Relaxed structures: P63/mmc BN(0001) on P-3m1 CaMg2N2(10-11)

14 cells of BN(0001) on 3 of CaMg2N2(10-11), with [5-720] along [1-10-1]; the film is strained by −0.9% and −4.9% in the plane and −1.7% along its normal. The learned potential PET-MAD placed the film on the substrate, for up to three pairs of terminations. DFT then relaxed up to 6 Å on each side of the interface, with the rest of the substrate held and the rest of the film rigid, and the same atoms of each slab alone.

The interface (84 B, 21 Ca, 42 Mg and 126 N atoms), relaxed in r2SCAN+rVV10:
273
Lattice="-5.2847 -6.768 0 5.2847 -6.768 0 0 0 50.4" pbc="T T F"
Mg -0.004 -11.191 6.712
Mg -1.765 -4.423 6.712
Mg 1.758 -4.423 6.712
N -1.764 -10.236 7.248
N 1.759 -10.236 7.248
N -0.002 -3.468 7.248
Ca -3.519 -8.189 7.351
Ca 0.004 -8.189 7.351
Ca 3.527 -8.189 7.351
N -0.003 -13.154 7.683
N -1.765 -6.386 7.683
N 1.759 -6.386 7.683
Mg -3.527 -5.447 8.342
Mg -0.004 -5.446 8.342
Mg 3.519 -5.446 8.342
Mg -1.762 -9.741 9.297
Mg 1.762 -9.741 9.297
Mg 0 -2.973 9.297
N -3.523 -8.79 9.963
N 0 -8.79 9.963
N 3.524 -8.79 9.963
Ca -1.762 -6.901 10.165
Ca 1.761 -6.901 10.165
Ca -0.001 -0.133 10.165
N -3.523 -4.982 10.377
N 0 -4.982 10.377
N 3.523 -4.982 10.377
Mg 0 -10.79 10.996
Mg -1.762 -4.022 10.996
Mg 1.761 -4.022 10.996
Mg -3.523 -8.36 12.043
Mg 0 -8.36 12.043
Mg 3.523 -8.36 12.043
N -1.762 -7.403 12.699
N 1.762 -7.403 12.699
N 0 -0.635 12.699
Ca -3.523 -5.502 12.878
Ca 0 -5.502 12.878
Ca 3.523 -5.502 12.878
N 0 -10.368 13.057
N -1.762 -3.6 13.057
N 1.762 -3.6 13.057
Mg -1.762 -9.412 13.713
Mg 1.762 -9.412 13.713
Mg 0 -2.644 13.713
Mg -1.762 -6.985 14.766
Mg 1.762 -6.985 14.766
Mg 0 -0.217 14.766
N -3.523 -6.028 15.422
N 0 -6.028 15.422
N 3.523 -6.028 15.422
Ca 0 -10.894 15.602
Ca -1.762 -4.127 15.602
Ca 1.762 -4.126 15.602
N -1.762 -8.993 15.781
N 1.762 -8.993 15.781
N 0 -2.225 15.781
Mg -3.523 -8.036 16.437
Mg 0 -8.036 16.437
Mg 3.523 -8.036 16.437
Mg -3.523 -5.609 17.49
Mg 0 -5.609 17.49
Mg 3.523 -5.609 17.49
N 0 -11.42 18.146
N -1.762 -4.652 18.146
N 1.762 -4.652 18.146
Ca -1.762 -9.519 18.325
Ca 1.762 -9.519 18.325
Ca 0 -2.751 18.325
N -3.523 -7.617 18.504
N 0 -7.617 18.504
N 3.523 -7.617 18.504
Mg 0 -13.429 19.16
Mg -1.762 -6.661 19.16
Mg 1.762 -6.661 19.16
Mg 0.014 -11.014 20.223
Mg -1.779 -4.248 20.23
Mg 1.762 -4.227 20.199
N -1.761 -10.044 20.777
N -0.007 -3.274 20.807
N 1.766 -10.079 20.918
Ca -3.541 -8.09 21.019
Ca 0.007 -8.145 21.027
Ca 3.532 -8.137 21.036
N 1.766 -6.272 21.239
N 0.018 -13.015 21.26
N -1.783 -6.24 21.275
Mg 0.006 -5.309 21.887
Mg 3.531 -5.325 21.889
Mg -3.537 -5.298 21.995
Mg -1.821 -9.602 22.772
Mg 0.02 -2.834 22.83
Mg 1.784 -9.514 22.924
N -0.037 -8.645 23.436
N 3.554 -8.662 23.547
N -3.529 -8.634 23.487
Ca -1.701 -6.942 23.832
Ca 1.76 -6.76 23.848
N 0.048 -4.803 23.904
N 3.483 -4.792 23.886
Ca -0.027 -0.159 23.968
N -3.548 -4.795 24.247
Mg -0.119 -10.515 24.404
Mg -1.648 -3.838 24.528
Mg 1.772 -3.807 24.485
B -3.662 -4.864 25.838
N 0.689 -10.476 26.386
N -4.254 -6.203 26.409
N -1.915 -7.115 26.459
N -2.244 -4.658 26.535
B -3.35 -7.285 26.648
B -1.041 -8.227 26.699
B 1.216 -9.212 26.794
B -1.409 -5.796 26.765
B -0.637 -10.648 26.898
N -1.545 -9.529 26.927
N 0.36 -8.061 26.859
B -0.242 -13.058 27.071
N 2.58 -9.073 27.197
N -3.793 -8.536 27.207
B -1.83 -3.44 27.159
N -1.114 -11.929 27.268
B -2.914 -9.659 27.273
B 0.821 -6.792 27.278
N -0.089 -5.689 27.329
B 3.103 -7.766 27.439
N 4.52 -7.581 27.44
B 0.094 -1.949 27.439
N 2.223 -6.637 27.522
B 2.771 -5.324 27.491
B 0.442 -4.386 27.516
N 1.868 -4.201 27.534
N -0.447 -3.269 27.549
N 0.089 -9.918 29.975
N -2.554 -6.534 29.968
B -3.433 -5.413 30.042
B -0.791 -8.8 30.07
N 0.447 -12.354 30.16
B -0.422 -11.224 30.204
B 1.488 -9.759 30.204
N -2.195 -8.967 30.188
B -3.065 -7.838 30.211
N -0.272 -7.491 30.193
B -1.161 -6.375 30.225
N -2.905 -4.105 30.154
B -0.033 -0.095 30.541
N 1.962 -8.483 30.584
B 1.092 -7.352 30.568
N -0.682 -5.101 30.605
N 3.501 -4.595 30.58
B -1.548 -3.968 30.556
B 2.613 -3.478 30.565
N 0.855 -1.212 30.571
B 3.353 -8.323 30.819
B 2.992 -5.894 30.822
B 0.709 -4.938 30.84
B 0.349 -2.51 30.825
N 3.878 -7.009 30.865
N 1.582 -6.063 30.887
N 1.236 -3.624 30.882
N -1.061 -2.68 30.881
B 0.517 -12.469 33.908
N -0.356 -11.355 33.908
B 0.14 -10.052 33.908
N 1.531 -9.905 33.908
B -2.125 -9.085 33.908
N -0.734 -8.938 33.908
B 2.027 -8.602 33.908
N 3.418 -8.454 33.908
N -2.999 -7.971 33.908
B -0.238 -7.635 33.908
N 1.154 -7.487 33.908
B 3.915 -7.151 33.908
B -2.503 -6.668 33.908
N -1.111 -6.521 33.908
B 1.65 -6.184 33.908
N 3.041 -6.037 33.908
N -3.376 -5.554 33.908
B -0.615 -5.218 33.908
N 0.776 -5.07 33.908
B 3.537 -4.734 33.908
B -2.88 -4.251 33.908
N -1.489 -4.103 33.908
B 1.272 -3.767 33.908
N 2.663 -3.62 33.908
B -0.993 -2.8 33.908
N 0.399 -2.653 33.908
B 0.895 -1.35 33.908
N 0.021 -0.236 33.908
N 0.516 -12.469 37.088
B -0.358 -11.354 37.089
N 0.139 -10.052 37.088
B 1.53 -9.904 37.089
N -2.126 -9.085 37.088
B -0.735 -8.937 37.089
N 2.026 -8.602 37.088
B 3.417 -8.454 37.089
B -3 -7.97 37.089
N -0.239 -7.635 37.088
B 1.152 -7.487 37.089
N 3.914 -7.151 37.088
N -2.503 -6.668 37.088
B -1.113 -6.52 37.089
N 1.649 -6.185 37.088
B 3.04 -6.037 37.089
B -3.377 -5.553 37.089
N -0.616 -5.218 37.088
B 0.775 -5.07 37.089
N 3.536 -4.734 37.088
N -2.881 -4.251 37.088
B -1.49 -4.103 37.089
N 1.271 -3.767 37.088
B 2.662 -3.62 37.089
N -0.994 -2.801 37.088
B 0.397 -2.653 37.089
N 0.894 -1.35 37.088
B 0.02 -0.236 37.089
B 0.511 -12.486 40.356
N -0.363 -11.372 40.357
B 0.134 -10.069 40.356
N 1.525 -9.921 40.357
B -2.131 -9.102 40.356
N -0.74 -8.955 40.357
B 2.021 -8.618 40.356
N 3.412 -8.471 40.357
N -3.005 -7.988 40.357
B -0.244 -7.652 40.356
N 1.147 -7.504 40.357
B 3.909 -7.168 40.356
B -2.509 -6.685 40.356
N -1.118 -6.537 40.357
B 1.644 -6.201 40.356
N 3.035 -6.054 40.357
N -3.383 -5.571 40.357
B -0.621 -5.234 40.356
N 0.77 -5.087 40.357
B 3.531 -4.751 40.356
B -2.886 -4.268 40.356
N -1.495 -4.12 40.357
B 1.266 -3.784 40.356
N 2.657 -3.637 40.357
B -0.999 -2.817 40.356
N 0.392 -2.67 40.357
B 0.889 -1.367 40.356
N 0.015 -0.253 40.357
N 0.519 -12.459 43.633
B -0.356 -11.344 43.637
N 0.141 -10.042 43.633
B 1.532 -9.894 43.637
N -2.124 -9.075 43.633
B -0.733 -8.927 43.637
N 2.028 -8.591 43.633
B 3.419 -8.443 43.637
B -2.998 -7.96 43.637
N -0.236 -7.624 43.633
B 1.154 -7.476 43.637
N 3.916 -7.141 43.633
N -2.501 -6.658 43.633
B -1.111 -6.51 43.637
N 1.651 -6.174 43.633
B 3.042 -6.026 43.637
B -3.376 -5.543 43.637
N -0.614 -5.207 43.633
B 0.777 -5.059 43.637
N 3.538 -4.724 43.633
N -2.879 -4.24 43.633
B -1.488 -4.093 43.637
N 1.273 -3.757 43.633
B 2.664 -3.609 43.637
N -0.991 -2.79 43.633
B 0.399 -2.642 43.637
N 0.896 -1.34 43.633
B 0.022 -0.225 43.637

The strained slab of P63/mmc BN(0001) alone (84 B and 84 N atoms), relaxed in r2SCAN+rVV10:
168
Lattice="-5.2847 -6.768 0 5.2847 -6.768 0 0 0 30.24" pbc="T T F"
N 0.444 -10.543 6.544
N -2.199 -7.159 6.544
B 1.322 -11.664 6.624
B -1.32 -8.28 6.623
N -1.845 -9.595 6.74
N 0.09 -8.108 6.741
N -4.488 -6.211 6.74
N -2.553 -4.724 6.741
B -0.951 -10.707 6.789
B 0.956 -9.241 6.792
B -3.594 -7.323 6.789
B -1.686 -5.857 6.792
N 2.32 -9.101 7.174
B 0.562 -6.839 7.162
B 4.729 -6.343 7.159
N -0.323 -5.718 7.174
N 3.853 -5.216 7.173
B -2.081 -3.455 7.161
B 2.087 -2.96 7.159
N 1.21 -1.832 7.173
B 2.823 -7.806 7.455
N 4.238 -7.627 7.52
N 1.935 -6.69 7.52
B 2.466 -5.372 7.454
B 0.18 -4.422 7.455
N 1.595 -4.243 7.52
N -0.709 -3.306 7.52
B -0.177 -1.989 7.454
N 0.045 -10.015 10.018
N -2.599 -6.631 10.018
B -0.834 -8.894 10.099
B -3.477 -5.51 10.098
N 0.4 -12.448 10.209
N -2.241 -9.064 10.208
N -0.313 -7.581 10.212
N -2.954 -4.198 10.212
B -0.469 -11.317 10.253
B 1.441 -9.851 10.254
B -3.111 -7.934 10.253
B -1.204 -6.467 10.254
N 1.919 -8.573 10.623
B 1.047 -7.444 10.597
N -0.722 -5.19 10.623
N 3.452 -4.688 10.619
B -1.594 -4.06 10.597
B 2.564 -3.571 10.596
N 0.81 -1.304 10.619
B -0.078 -0.187 10.596
B 3.309 -8.416 10.872
N 3.834 -7.101 10.927
N 1.538 -6.159 10.929
B 2.948 -5.986 10.871
B 0.668 -5.032 10.872
N 1.191 -3.716 10.927
N -1.105 -2.775 10.929
B 0.306 -2.602 10.871
B 0.421 -12.425 13.979
N -0.453 -11.311 13.98
B 0.044 -10.008 13.979
N 1.435 -9.861 13.98
B -2.221 -9.041 13.979
N -0.83 -8.894 13.98
B 1.931 -8.558 13.979
N 3.322 -8.41 13.98
N -3.095 -7.927 13.98
B -0.334 -7.591 13.979
N 1.057 -7.443 13.98
B 3.818 -7.107 13.979
B -2.599 -6.624 13.979
N -1.208 -6.477 13.98
B 1.553 -6.141 13.979
N 2.945 -5.993 13.98
N -3.472 -5.51 13.98
B -0.711 -5.174 13.979
N 0.68 -5.026 13.98
B 3.441 -4.69 13.979
B -2.976 -4.207 13.979
N -1.585 -4.059 13.98
B 1.176 -3.723 13.979
N 2.567 -3.576 13.98
B -1.089 -2.757 13.979
N 0.302 -2.609 13.98
B 0.798 -1.306 13.979
N -0.075 -0.192 13.98
N 0.42 -12.425 17.16
B -0.454 -11.311 17.161
N 0.042 -10.008 17.16
B 1.433 -9.86 17.161
N -2.222 -9.041 17.16
B -0.831 -8.893 17.161
N 1.93 -8.558 17.16
B 3.321 -8.41 17.161
B -3.096 -7.927 17.161
N -0.335 -7.591 17.16
B 1.056 -7.443 17.161
N 3.817 -7.108 17.16
N -2.6 -6.624 17.16
B -1.209 -6.476 17.161
N 1.553 -6.141 17.16
B 2.943 -5.993 17.161
B -3.474 -5.509 17.161
N -0.712 -5.174 17.16
B 0.678 -5.026 17.161
N 3.44 -4.69 17.16
N -2.977 -4.207 17.16
B -1.586 -4.059 17.161
N 1.175 -3.724 17.16
B 2.566 -3.576 17.161
N -1.09 -2.757 17.16
B 0.301 -2.609 17.161
N 0.797 -1.306 17.16
B -0.077 -0.192 17.161
B 0.415 -12.442 20.428
N -0.459 -11.328 20.429
B 0.038 -10.025 20.428
N 1.428 -9.878 20.429
B -2.227 -9.058 20.428
N -0.836 -8.911 20.429
B 1.925 -8.575 20.428
N 3.316 -8.427 20.429
N -3.101 -7.944 20.429
B -0.34 -7.608 20.428
N 1.051 -7.46 20.429
B 3.812 -7.124 20.428
B -2.605 -6.641 20.428
N -1.214 -6.494 20.429
B 1.548 -6.157 20.428
N 2.938 -6.01 20.429
N -3.479 -5.527 20.429
B -0.717 -5.191 20.428
N 0.674 -5.043 20.429
B 3.435 -4.707 20.428
B -2.982 -4.224 20.428
N -1.591 -4.077 20.429
B 1.17 -3.74 20.428
N 2.561 -3.593 20.429
B -1.095 -2.773 20.428
N 0.296 -2.626 20.429
B 0.793 -1.323 20.428
N -0.082 -0.209 20.429
N 0.422 -12.415 23.705
B -0.452 -11.3 23.709
N 0.045 -9.998 23.705
B 1.435 -9.85 23.709
N -2.22 -9.031 23.705
B -0.829 -8.883 23.709
N 1.932 -8.547 23.705
B 3.323 -8.399 23.709
B -3.094 -7.916 23.709
N -0.333 -7.58 23.705
B 1.058 -7.433 23.709
N 3.82 -7.097 23.705
N -2.598 -6.614 23.705
B -1.207 -6.466 23.709
N 1.555 -6.13 23.705
B 2.945 -5.982 23.709
B -3.472 -5.499 23.709
N -0.71 -5.163 23.705
B 0.68 -5.015 23.709
N 3.442 -4.68 23.705
N -2.975 -4.196 23.705
B -1.584 -4.049 23.709
N 1.177 -3.713 23.705
B 2.568 -3.565 23.709
N -1.088 -2.746 23.705
B 0.303 -2.598 23.709
N 0.8 -1.296 23.705
B -0.074 -0.181 23.709
